Relaxed structures from a DFT study of N on O's site next to N on O's site in Al2O3 (R-3c)

They can include metastable forms and reference structures, such as a clean host or a free molecule. Learned potentials proposed many of the starting structures, and made any amorphous part.

A periodic cell (Al76N2O112, charge +2, net moment 2 μB), relaxed in HSE06:
190
Lattice="4.7529 10.9763 -4.3267 7.1293 -9.6043 -4.3267 -11.8822 -1.372 -4.3267" pbc="T T T"
O -0.727 -1.497 -11.877
O 1.64 0.116 -11.902
O -0.917 1.366 -11.895
Al -0.002 -0.004 -11.045
Al 0.004 -2.736 -10.559
Al -2.379 1.372 -10.566
Al 2.376 1.374 -10.583
O -3.817 -4.14 -9.758
O 5.483 1.258 -9.754
O -1.617 -5.336 -9.722
O 0.921 -4.106 -9.722
O 3.101 -2.854 -9.73
O -1.647 -2.849 -9.732
O -4.016 -1.268 -9.735
O 5.479 -1.262 -9.741
O 0.735 -1.244 -9.714
O -1.447 0.015 -9.716
O 3.293 0.007 -9.734
O -4.024 1.257 -9.724
O 0.733 1.27 -9.725
O -1.647 2.855 -9.734
O 3.102 2.856 -9.733
O -3.834 4.11 -9.731
O 0.927 4.119 -9.743
O -1.651 5.376 -9.748
Al -4.753 -5.496 -8.91
Al 0.023 -5.474 -8.87
Al -2.368 -1.367 -8.892
Al 2.388 -1.37 -8.903
Al 7.132 -1.376 -8.902
Al -4.75 2.741 -8.886
Al 4.768 2.747 -8.917
Al 0.001 2.754 -8.929
Al -2.377 6.858 -8.897
Al -4.756 -8.244 -8.391
Al -2.37 -4.1 -8.404
Al 2.368 -4.1 -8.409
Al -4.731 0.007 -8.409
Al 0 0.017 -8.396
Al 4.782 -0.018 -8.442
Al 9.509 -0.009 -8.398
Al -2.393 4.126 -8.426
Al 2.386 4.134 -8.425
Al -4.76 8.224 -8.397
O -0.931 -9.597 -7.587
O -3.106 -8.342 -7.585
O -5.47 -6.752 -7.587
O -0.734 -6.75 -7.586
O -3.293 -5.499 -7.6
O 1.451 -5.479 -7.566
O -5.473 -4.232 -7.585
O -0.726 -4.221 -7.56
O 4.013 -4.219 -7.57
O -3.098 -2.629 -7.572
O 1.641 -2.603 -7.563
O 6.406 -2.644 -7.579
O -5.652 -1.38 -7.576
O -0.918 -1.357 -7.561
O 3.826 -1.358 -7.576
O 8.589 -1.39 -7.575
O -3.094 -0.104 -7.561
O 6.414 -0.122 -7.577
O -5.484 1.481 -7.567
O 4.091 1.481 -7.611
O 8.783 1.477 -7.557
O -3.299 2.748 -7.568
O 6.225 2.746 -7.569
O -5.5 3.993 -7.561
O -0.731 4.046 -7.604
O 4.03 3.998 -7.573
O 8.779 3.999 -7.564
O -7.865 5.572 -7.57
O -3.111 5.602 -7.573
O 1.652 5.612 -7.587
O -5.681 6.853 -7.559
O -0.929 6.876 -7.581
O -3.112 8.122 -7.573
O 1.633 -0.047 -7.505
O -0.706 1.508 -7.522
O 1.455 2.748 -7.542
Al 2.499 1.416 -6.849
Al -7.127 -6.862 -6.737
Al -2.374 -6.858 -6.736
Al 2.363 -6.861 -6.723
Al -4.741 -2.754 -6.734
Al -0.012 -2.732 -6.724
Al 4.754 -2.739 -6.74
Al 9.51 -2.736 -6.737
Al -7.121 1.37 -6.719
Al -2.385 1.379 -6.717
Al 7.142 1.36 -6.731
Al -4.759 5.484 -6.726
Al 0.004 5.547 -6.749
Al 4.76 5.491 -6.741
Al -2.379 9.606 -6.746
Al 2.374 -9.607 -6.251
Al -4.754 -5.485 -6.26
Al 2.363 -1.383 -6.255
Al 7.149 -1.382 -6.264
Al 4.807 2.75 -6.265
Al -0.088 2.876 -6.33
Al -2.387 6.862 -6.253
Al 2.38 6.876 -6.264
Al 0 -5.475 -6.243
Al 4.713 -5.47 -6.245
Al -7.116 -1.39 -6.232
Al -2.38 -1.367 -6.248
Al -4.76 2.745 -6.246
Al -9.458 2.845 -6.158
Al 7.129 6.845 -6.243
O 7.869 -5.641 -5.481
O -8.642 1.363 -5.474
O 0.73 4.297 -5.468
O 3.098 -8.122 -5.404
O 0.918 -6.853 -5.412
O 5.641 -6.852 -5.382
O -1.648 -5.596 -5.416
O 3.09 -5.596 -5.402
O -8.779 -4.012 -5.407
O -4.023 -4.005 -5.42
O 0.731 -3.987 -5.405
O 5.48 -4.012 -5.414
O -6.206 -2.752 -5.415
O -1.452 -2.733 -5.402
O 3.299 -2.738 -5.408
O -8.78 -1.489 -5.416
O -4.028 -1.483 -5.412
O 5.502 -1.505 -5.424
O 0.72 -1.441 -5.385
O -6.418 0.116 -5.404
O -1.644 0.12 -5.387
O 3.117 0.106 -5.438
O -3.842 1.369 -5.402
O 5.687 1.36 -5.413
O -6.43 2.633 -5.418
O 3.13 2.588 -5.448
O -1.674 2.655 -5.409
O -4.042 4.23 -5.406
O 5.474 4.223 -5.393
O -1.462 5.492 -5.412
O 3.31 5.498 -5.429
O 5.481 6.739 -5.403
O 0.736 6.761 -5.41
O 3.102 8.335 -5.396
O 0.916 9.601 -5.405
N 0.786 1.775 -4.901
Al 2.406 4.141 -4.687
Al -2.38 -4.11 -4.576
Al 2.379 -4.113 -4.56
Al -9.513 -0.009 -4.572
Al -4.766 -0.01 -4.564
Al 4.856 -0.046 -4.576
Al -2.402 4.129 -4.565
Al 4.75 8.214 -4.553
Al 4.732 -8.245 -4.546
Al -0.097 -0.089 -4.438
Al 2.382 -6.857 -4.082
Al 0.005 -2.776 -4.076
Al 4.755 -2.763 -4.088
Al -4.754 -2.737 -4.094
Al 2.574 1.133 -4.08
Al -7.123 1.373 -4.075
Al -2.432 1.369 -4.071
Al -0.014 5.481 -4.098
Al 4.752 5.478 -4.092
N 1.167 2.452 -3.888
O -5.492 -1.262 -3.257
O 4.032 -1.256 -3.26
O 3.736 4.037 -3.269
O -0.944 4.102 -3.251
O 1.646 5.269 -3.252
O 1.649 -5.381 -3.241
O -0.922 -4.125 -3.249
O 3.833 -4.122 -3.247
O -3.108 -2.855 -3.248
O 1.65 -2.869 -3.238
O -0.734 -1.309 -3.2
O -3.321 -0.016 -3.24
O 1.467 -0.048 -3.235
O 4.086 1.241 -3.23
O -5.485 1.265 -3.247
O -3.123 2.864 -3.238
O -0.855 1.17 -3.146
Al -2.403 -1.381 -2.382
Al 2.386 -1.412 -2.378
Al -0.165 2.695 -2.352
Al -0.023 -0.039 -1.851
O 0.922 -1.388 -1.058
O 0.719 1.484 -1.117
O -1.662 -0.133 -1.04

A periodic cell (Al76N2O112, charge +1, net moment 1 μB), relaxed in HSE06:
190
Lattice="4.7529 10.9763 -4.3267 7.1293 -9.6043 -4.3267 -11.8822 -1.372 -4.3267" pbc="T T T"
O -0.726 -1.482 -11.906
O 1.64 0.126 -11.915
O -0.919 1.377 -11.895
Al -0.001 0.002 -11.062
Al 0.015 -2.736 -10.576
Al -2.37 1.38 -10.567
Al 2.376 1.37 -10.591
O 3.309 -0.006 -9.759
O 5.487 1.248 -9.753
O -1.618 -5.329 -9.69
O -3.827 -4.098 -9.707
O 0.93 -4.109 -9.73
O 3.112 -2.858 -9.735
O -1.639 -2.837 -9.732
O -4.017 -1.263 -9.737
O 0.734 -1.256 -9.747
O 5.499 -1.282 -9.737
O -1.45 0.005 -9.736
O -4.017 1.261 -9.732
O 0.735 1.263 -9.735
O -1.638 2.866 -9.71
O 3.101 2.851 -9.74
O -3.824 4.122 -9.722
O 0.92 4.116 -9.72
O -1.639 5.379 -9.705
Al -4.765 -5.467 -8.878
Al 0.02 -5.473 -8.869
Al -2.373 -1.361 -8.893
Al 2.384 -1.371 -8.905
Al 7.14 -1.415 -8.884
Al -4.739 2.741 -8.892
Al 0.015 2.737 -8.886
Al 4.757 2.73 -8.916
Al -2.388 6.877 -8.899
Al -4.763 -8.22 -8.394
Al -2.375 -4.102 -8.388
Al 2.374 -4.114 -8.406
Al -4.753 0.005 -8.418
Al 0.004 -0.009 -8.421
Al 4.775 -0.02 -8.431
Al 9.507 -0.002 -8.42
Al -2.363 4.116 -8.391
Al 2.384 4.106 -8.41
Al -4.755 8.246 -8.418
O -0.932 -9.59 -7.597
O -3.111 -8.335 -7.58
O -5.483 -6.74 -7.556
O -0.737 -6.749 -7.572
O -3.3 -5.484 -7.561
O 1.449 -5.49 -7.567
O -5.488 -4.222 -7.559
O -0.727 -4.223 -7.551
O 4.001 -4.214 -7.567
O 6.417 -2.652 -7.562
O -3.109 -2.625 -7.561
O 1.645 -2.635 -7.574
O -5.687 -1.359 -7.575
O -0.921 -1.37 -7.572
O 3.842 -1.382 -7.585
O 8.59 -1.375 -7.58
O -3.108 -0.111 -7.575
O 1.666 -0.131 -7.61
O 6.413 -0.127 -7.576
O -5.487 1.489 -7.574
O -0.73 1.481 -7.577
O 4.05 1.468 -7.609
O 8.786 1.48 -7.574
O -3.292 2.745 -7.563
O 1.468 2.737 -7.553
O 6.224 2.733 -7.578
O -5.465 4.01 -7.561
O 4.038 4 -7.576
O 8.779 4.004 -7.556
O -7.839 5.608 -7.565
O -3.086 5.603 -7.556
O -5.664 6.867 -7.573
O -0.94 6.906 -7.586
O -3.111 8.127 -7.577
O -0.68 4.007 -7.497
O 1.632 5.554 -7.517
Al 2.409 1.338 -6.791
Al -0.06 5.583 -6.8
Al -7.132 -6.856 -6.715
Al -2.382 -6.86 -6.725
Al 2.365 -6.871 -6.73
Al -4.765 -2.735 -6.737
Al 0 -2.742 -6.727
Al 4.755 -2.744 -6.729
Al 9.526 -2.692 -6.706
Al -7.141 1.363 -6.736
Al -2.386 1.364 -6.727
Al 7.148 1.354 -6.735
Al -4.742 5.496 -6.719
Al 4.777 5.489 -6.747
Al -2.382 9.61 -6.748
Al 2.381 -9.618 -6.253
Al -7.148 -1.37 -6.262
Al -2.383 -1.375 -6.253
Al 2.375 -1.393 -6.264
Al 4.809 2.725 -6.289
Al 2.385 6.859 -6.258
Al -4.754 -5.486 -6.24
Al -0.004 -5.488 -6.237
Al 4.709 -5.466 -6.225
Al 7.13 -1.374 -6.242
Al 0.011 2.647 -6.235
Al -4.757 2.745 -6.242
Al -9.508 2.876 -6.173
Al -2.385 6.86 -6.237
Al 7.142 6.869 -6.245
O 0.935 1.234 -5.503
O -8.652 1.399 -5.48
O 3.183 2.583 -5.459
O 3.1 -8.129 -5.405
O 0.917 -6.868 -5.41
O 5.644 -6.851 -5.377
O -1.657 -5.603 -5.395
O 3.086 -5.601 -5.396
O 7.847 -5.585 -5.409
O -8.78 -3.993 -5.409
O -4.028 -4.006 -5.394
O 0.724 -4.013 -5.397
O 5.466 -3.993 -5.383
O -6.216 -2.734 -5.419
O -1.462 -2.744 -5.405
O 3.294 -2.746 -5.404
O -8.79 -1.47 -5.42
O -4.036 -1.479 -5.412
O 0.728 -1.508 -5.412
O 5.484 -1.486 -5.408
O -6.433 0.124 -5.419
O -1.664 0.101 -5.411
O 3.129 0.086 -5.442
O -3.846 1.367 -5.41
O 5.694 1.362 -5.42
O -6.422 2.637 -5.412
O -1.651 2.612 -5.395
O -4.021 4.227 -5.403
O 5.487 4.23 -5.405
O -1.397 5.449 -5.414
O 3.349 5.52 -5.428
O 0.751 6.634 -5.398
O 5.498 6.761 -5.404
O 3.106 8.335 -5.412
O 0.919 9.573 -5.415
N 0.832 3.763 -4.792
Al 2.65 4.106 -4.651
Al 4.743 -8.241 -4.555
Al -2.375 -4.111 -4.574
Al 2.371 -4.112 -4.559
Al -9.523 0.016 -4.588
Al -4.772 0.004 -4.572
Al -0.019 -0.035 -4.578
Al 4.764 -0.002 -4.58
Al 4.758 8.251 -4.569
Al -2.377 4.11 -4.549
Al 2.371 1.319 -4.197
Al 2.382 -6.863 -4.085
Al 0 -2.755 -4.089
Al -4.753 -2.719 -4.108
Al 4.744 -2.74 -4.082
Al -7.131 1.384 -4.087
Al -2.4 1.363 -4.085
Al 4.813 5.538 -4.081
Al 0.036 5.426 -3.99
N 1.245 2.948 -3.71
O -0.929 -4.126 -3.25
O -5.49 -1.257 -3.259
O 4.017 -1.251 -3.25
O 1.447 0.015 -3.263
O -5.489 1.258 -3.252
O 3.987 1.277 -3.271
O 3.824 4.112 -3.253
O 1.658 -5.378 -3.24
O 3.832 -4.111 -3.23
O -3.115 -2.876 -3.238
O 1.645 -2.855 -3.241
O -0.731 -1.272 -3.249
O -3.31 -0.014 -3.245
O -0.765 1.244 -3.241
O -3.129 2.847 -3.241
O -1.025 4.151 -3.157
O 1.698 5.419 -3.153
Al -2.379 -1.379 -2.405
Al 2.366 -1.362 -2.411
Al -0.123 2.758 -2.36
Al -0.011 0.008 -1.937
O 0.917 -1.357 -1.091
O -1.654 -0.115 -1.083
O 0.719 1.515 -1.124

A periodic cell (Al76N2O112), relaxed in HSE06:
190
Lattice="4.7529 10.9763 -4.3267 7.1293 -9.6043 -4.3267 -11.8822 -1.372 -4.3267" pbc="T T T"
O -0.724 -1.475 -11.902
O 1.641 0.126 -11.91
O -0.918 1.38 -11.895
Al 0 0.008 -11.057
Al 0.019 -2.733 -10.576
Al -2.366 1.383 -10.566
Al 2.372 1.372 -10.59
O 3.306 -0.005 -9.757
O 5.486 1.249 -9.751
O -1.643 -5.358 -9.711
O -3.834 -4.088 -9.695
O 0.927 -4.113 -9.731
O 3.11 -2.857 -9.734
O -1.635 -2.839 -9.729
O -4.016 -1.261 -9.735
O 0.735 -1.255 -9.741
O 5.495 -1.278 -9.736
O -1.449 0.006 -9.732
O -4.013 1.261 -9.732
O 0.734 1.264 -9.73
O -1.635 2.865 -9.705
O 3.102 2.85 -9.742
O -3.82 4.124 -9.724
O 0.92 4.113 -9.715
O -1.639 5.381 -9.706
Al -4.764 -5.471 -8.881
Al -0.006 -5.483 -8.89
Al -2.372 -1.364 -8.889
Al 2.383 -1.37 -8.898
Al 7.141 -1.417 -8.881
Al -4.736 2.743 -8.892
Al 0.017 2.737 -8.854
Al 4.755 2.73 -8.91
Al -2.387 6.877 -8.898
Al -4.763 -8.215 -8.419
Al -2.381 -4.117 -8.397
Al 2.369 -4.12 -8.406
Al -4.753 0.004 -8.416
Al 0.006 -0.001 -8.411
Al 4.771 -0.017 -8.426
Al 9.507 0.001 -8.416
Al -2.358 4.116 -8.388
Al 2.382 4.102 -8.404
Al -4.755 8.249 -8.418
O -0.931 -9.591 -7.596
O -3.112 -8.336 -7.581
O -0.739 -6.751 -7.573
O -5.487 -6.742 -7.555
O -3.304 -5.484 -7.552
O 1.444 -5.493 -7.569
O -5.49 -4.223 -7.558
O -0.732 -4.227 -7.559
O 4 -4.216 -7.568
O 6.419 -2.654 -7.565
O -3.106 -2.628 -7.561
O 1.644 -2.637 -7.574
O -5.685 -1.361 -7.574
O -0.919 -1.371 -7.571
O 3.842 -1.383 -7.584
O 8.591 -1.361 -7.57
O -3.106 -0.111 -7.573
O 1.667 -0.129 -7.6
O 6.411 -0.125 -7.574
O -5.482 1.489 -7.574
O -0.724 1.483 -7.563
O 4.049 1.468 -7.606
O 8.786 1.483 -7.572
O -3.289 2.745 -7.563
O 1.472 2.736 -7.552
O 6.224 2.733 -7.579
O -5.456 4.015 -7.566
O 4.042 4.001 -7.581
O 8.78 4.006 -7.556
O -7.829 5.622 -7.565
O -3.088 5.605 -7.558
O -5.659 6.872 -7.569
O -0.938 6.902 -7.585
O -3.11 8.128 -7.575
O -0.685 4.012 -7.497
O 1.635 5.559 -7.522
Al 2.407 1.349 -6.762
Al -0.053 5.576 -6.786
Al -7.129 -6.856 -6.713
Al -2.385 -6.863 -6.727
Al 2.363 -6.87 -6.731
Al -4.766 -2.737 -6.737
Al -0.001 -2.746 -6.728
Al 4.759 -2.749 -6.733
Al 9.535 -2.69 -6.698
Al -7.146 1.379 -6.742
Al -2.376 1.368 -6.723
Al 7.147 1.357 -6.732
Al -4.741 5.496 -6.72
Al 4.775 5.485 -6.739
Al -2.383 9.611 -6.745
Al 2.38 -9.617 -6.252
Al -7.148 -1.363 -6.264
Al -2.383 -1.378 -6.252
Al 2.375 -1.384 -6.257
Al 4.801 2.73 -6.279
Al -9.567 2.822 -6.294
Al -4.753 -5.491 -6.24
Al -0.006 -5.493 -6.246
Al 4.724 -5.479 -6.227
Al 7.129 -1.375 -6.242
Al -4.754 2.744 -6.243
Al 0.024 2.679 -6.16
Al 2.389 6.849 -6.249
Al -2.383 6.86 -6.236
Al 7.143 6.868 -6.247
O 0.932 1.238 -5.482
O -8.643 1.398 -5.484
O 3.188 2.589 -5.457
O 3.1 -8.13 -5.404
O 0.918 -6.868 -5.411
O 5.651 -6.863 -5.39
O -1.656 -5.605 -5.396
O 3.091 -5.602 -5.397
O 7.831 -5.579 -5.398
O -8.778 -3.993 -5.409
O -4.029 -4.007 -5.393
O 0.723 -4.017 -5.402
O 5.464 -3.993 -5.385
O -6.217 -2.733 -5.418
O -1.463 -2.75 -5.407
O 3.292 -2.746 -5.405
O -8.789 -1.472 -5.416
O -4.037 -1.482 -5.411
O 0.724 -1.511 -5.41
O 5.479 -1.481 -5.408
O -6.429 0.123 -5.418
O -1.665 0.094 -5.409
O 3.119 0.09 -5.431
O -3.851 1.361 -5.409
O 5.696 1.364 -5.418
O -6.413 2.635 -5.409
O -1.675 2.605 -5.392
O -4.021 4.228 -5.402
O 5.505 4.233 -5.418
O -1.406 5.456 -5.418
O 3.355 5.514 -5.422
O 0.745 6.664 -5.412
O 5.503 6.765 -5.404
O 3.106 8.335 -5.408
O 0.918 9.576 -5.413
N 0.83 3.818 -4.855
Al 4.749 -8.239 -4.559
Al -2.376 -4.117 -4.568
Al 2.373 -4.114 -4.562
Al -9.521 0.024 -4.593
Al -4.775 0.003 -4.571
Al -0.017 -0.034 -4.572
Al 4.746 0.008 -4.577
Al 2.604 4.106 -4.605
Al 4.759 8.249 -4.565
Al -2.371 4.113 -4.547
Al 2.333 1.373 -4.153
Al 2.382 -6.863 -4.085
Al -0.001 -2.757 -4.089
Al -4.752 -2.723 -4.106
Al 4.745 -2.737 -4.086
Al -7.137 1.384 -4.097
Al -2.403 1.362 -4.084
Al 4.81 5.535 -4.082
Al 0.069 5.41 -4.008
N 1.412 2.987 -3.554
O -5.491 -1.259 -3.257
O 1.441 0 -3.254
O 3.993 1.275 -3.265
O 3.878 4.148 -3.262
O 1.658 -5.377 -3.243
O -0.926 -4.128 -3.249
O 3.833 -4.111 -3.232
O -3.112 -2.875 -3.241
O 1.646 -2.858 -3.243
O -0.735 -1.28 -3.247
O 4.017 -1.253 -3.248
O -3.314 -0.017 -3.243
O -0.772 1.231 -3.244
O -5.493 1.256 -3.25
O -3.133 2.844 -3.239
O -1.021 4.145 -3.164
O 1.698 5.486 -3.167
Al -2.38 -1.383 -2.403
Al 2.366 -1.362 -2.411
Al -0.076 2.746 -2.416
Al -0.01 0.006 -1.936
O 0.917 -1.361 -1.086
O -1.654 -0.119 -1.081
O 0.721 1.506 -1.116

A periodic cell (Al76N2O112, charge +2, net moment 2 μB), relaxed in DD-r2SCAN (32.2% exact exchange):
190
Lattice="4.7188 10.8976 -4.2966 7.0782 -9.5354 -4.2966 -11.797 -1.3622 -4.2966" pbc="T T T"
O -0.723 -1.485 -11.795
O 1.627 0.115 -11.819
O -0.911 1.357 -11.812
Al -0.004 -0.003 -10.967
Al 0.003 -2.716 -10.487
Al -2.363 1.362 -10.494
Al 2.358 1.365 -10.511
O -1.607 -5.299 -9.656
O -3.792 -4.11 -9.69
O 0.912 -4.076 -9.654
O -1.636 -2.828 -9.664
O 3.078 -2.832 -9.663
O -3.988 -1.259 -9.667
O 5.439 -1.253 -9.673
O 3.267 0.008 -9.667
O -3.996 1.249 -9.657
O 0.728 1.262 -9.657
O 5.443 1.251 -9.686
O -1.635 2.835 -9.666
O 3.079 2.835 -9.665
O -3.808 4.081 -9.664
O 0.919 4.089 -9.675
O -1.64 5.339 -9.68
O 0.729 -1.236 -9.647
O -1.439 0.015 -9.649
Al 0 2.735 -8.865
Al 4.734 2.728 -8.855
Al -4.72 -5.457 -8.847
Al 0.021 -5.435 -8.808
Al -2.352 -1.357 -8.829
Al 2.369 -1.36 -8.84
Al 7.08 -1.365 -8.84
Al -4.716 2.722 -8.824
Al -2.361 6.809 -8.834
Al 2.349 -4.07 -8.351
Al -4.698 0.007 -8.351
Al 4.747 -0.017 -8.385
Al -2.377 4.097 -8.368
Al 2.368 4.105 -8.367
Al -4.723 -8.185 -8.334
Al -2.355 -4.07 -8.347
Al -0.002 0.017 -8.339
Al 9.44 -0.008 -8.341
Al -4.726 8.166 -8.339
O 4.061 1.471 -7.559
O -0.727 4.018 -7.551
O -0.925 -9.528 -7.534
O -3.085 -8.281 -7.533
O -5.433 -6.704 -7.535
O -0.73 -6.702 -7.534
O -3.27 -5.459 -7.547
O 1.44 -5.44 -7.514
O -5.435 -4.201 -7.533
O -0.723 -4.189 -7.508
O 3.982 -4.187 -7.517
O -3.077 -2.61 -7.519
O 1.627 -2.584 -7.51
O 6.359 -2.624 -7.526
O -5.612 -1.37 -7.524
O 8.527 -1.38 -7.522
O -0.912 -1.347 -7.508
O 3.798 -1.347 -7.523
O -3.073 -0.102 -7.509
O 6.367 -0.12 -7.524
O 1.62 -0.046 -7.455
O -5.446 1.47 -7.515
O -0.702 1.497 -7.47
O 8.718 1.466 -7.504
O -3.275 2.729 -7.515
O 1.445 2.729 -7.489
O 6.181 2.727 -7.517
O -5.461 3.966 -7.509
O 4 3.971 -7.52
O 8.715 3.972 -7.511
O -7.81 5.532 -7.518
O -3.09 5.562 -7.52
O 1.639 5.571 -7.534
O -5.641 6.804 -7.506
O -0.922 6.828 -7.528
O -3.091 8.065 -7.52
Al 2.482 1.405 -6.803
Al -7.076 -6.812 -6.689
Al -2.358 -6.808 -6.689
Al 2.345 -6.811 -6.676
Al -4.708 -2.733 -6.686
Al -0.013 -2.712 -6.677
Al 4.719 -2.718 -6.692
Al 9.44 -2.716 -6.689
Al -7.07 1.36 -6.673
Al -2.368 1.37 -6.67
Al 7.09 1.351 -6.684
Al -4.725 5.445 -6.678
Al 0.003 5.508 -6.701
Al 4.725 5.452 -6.693
Al -2.363 9.538 -6.698
Al -0.087 2.857 -6.285
Al 2.356 -9.537 -6.209
Al -4.721 -5.445 -6.217
Al -0.001 -5.435 -6.201
Al 4.678 -5.429 -6.203
Al -7.065 -1.38 -6.19
Al -2.364 -1.356 -6.206
Al 2.346 -1.372 -6.212
Al 7.096 -1.372 -6.221
Al -4.726 2.726 -6.203
Al 4.772 2.731 -6.222
Al -2.371 6.813 -6.21
Al 2.362 6.828 -6.222
Al 7.077 6.797 -6.201
Al -9.391 2.824 -6.118
O 3.075 -8.064 -5.367
O 0.909 -6.803 -5.375
O -1.637 -5.555 -5.378
O 3.067 -5.554 -5.364
O 7.811 -5.6 -5.443
O -8.716 -3.983 -5.37
O -3.994 -3.977 -5.383
O 0.725 -3.958 -5.368
O 5.44 -3.982 -5.377
O -6.163 -2.732 -5.378
O -1.443 -2.712 -5.365
O 3.273 -2.717 -5.371
O -8.717 -1.477 -5.378
O -4 -1.471 -5.374
O 5.461 -1.492 -5.387
O -6.372 0.115 -5.367
O -1.632 0.119 -5.35
O 3.092 0.106 -5.4
O -8.582 1.353 -5.436
O -3.816 1.36 -5.365
O 5.644 1.351 -5.376
O -6.385 2.615 -5.381
O -1.662 2.637 -5.371
O 3.105 2.571 -5.413
O -4.014 4.2 -5.368
O 5.435 4.192 -5.356
O 0.725 4.267 -5.429
O -1.453 5.454 -5.375
O 3.286 5.461 -5.392
O 0.73 6.714 -5.372
O 5.442 6.692 -5.365
O 3.08 8.275 -5.358
O 0.908 9.533 -5.367
O 5.598 -6.802 -5.345
O 0.715 -1.429 -5.348
N 0.778 1.763 -4.865
Al 2.39 4.115 -4.656
Al 4.696 -8.186 -4.514
Al -2.363 -4.08 -4.544
Al 2.36 -4.082 -4.528
Al -9.446 -0.009 -4.539
Al -4.733 -0.009 -4.532
Al 4.818 -0.045 -4.544
Al -2.386 4.101 -4.532
Al 4.715 8.155 -4.52
Al -0.097 -0.09 -4.406
Al 2.364 -6.807 -4.055
Al -4.72 -2.717 -4.067
Al 4.72 -2.742 -4.06
Al 2.554 1.126 -4.052
Al -0.015 5.442 -4.07
Al 4.718 5.439 -4.064
Al 0.004 -2.756 -4.049
Al -7.073 1.363 -4.049
Al -2.416 1.36 -4.045
N 1.154 2.437 -3.855
O 1.636 -5.342 -3.219
O -0.915 -4.095 -3.227
O 3.805 -4.092 -3.224
O -3.086 -2.833 -3.225
O 1.637 -2.847 -3.215
O -5.454 -1.253 -3.234
O -0.73 -1.301 -3.178
O 4.001 -1.247 -3.238
O -3.298 -0.015 -3.218
O 1.456 -0.047 -3.211
O 4.055 1.233 -3.208
O -5.447 1.257 -3.225
O -3.103 2.843 -3.216
O 3.71 4.009 -3.249
O -0.94 4.074 -3.228
O 1.633 5.233 -3.229
O -0.851 1.162 -3.124
Al -2.387 -1.37 -2.364
Al 2.368 -1.402 -2.36
Al -0.167 2.676 -2.335
Al -0.023 -0.039 -1.839
O 0.914 -1.378 -1.05
O 0.713 1.473 -1.108
O -1.651 -0.131 -1.033
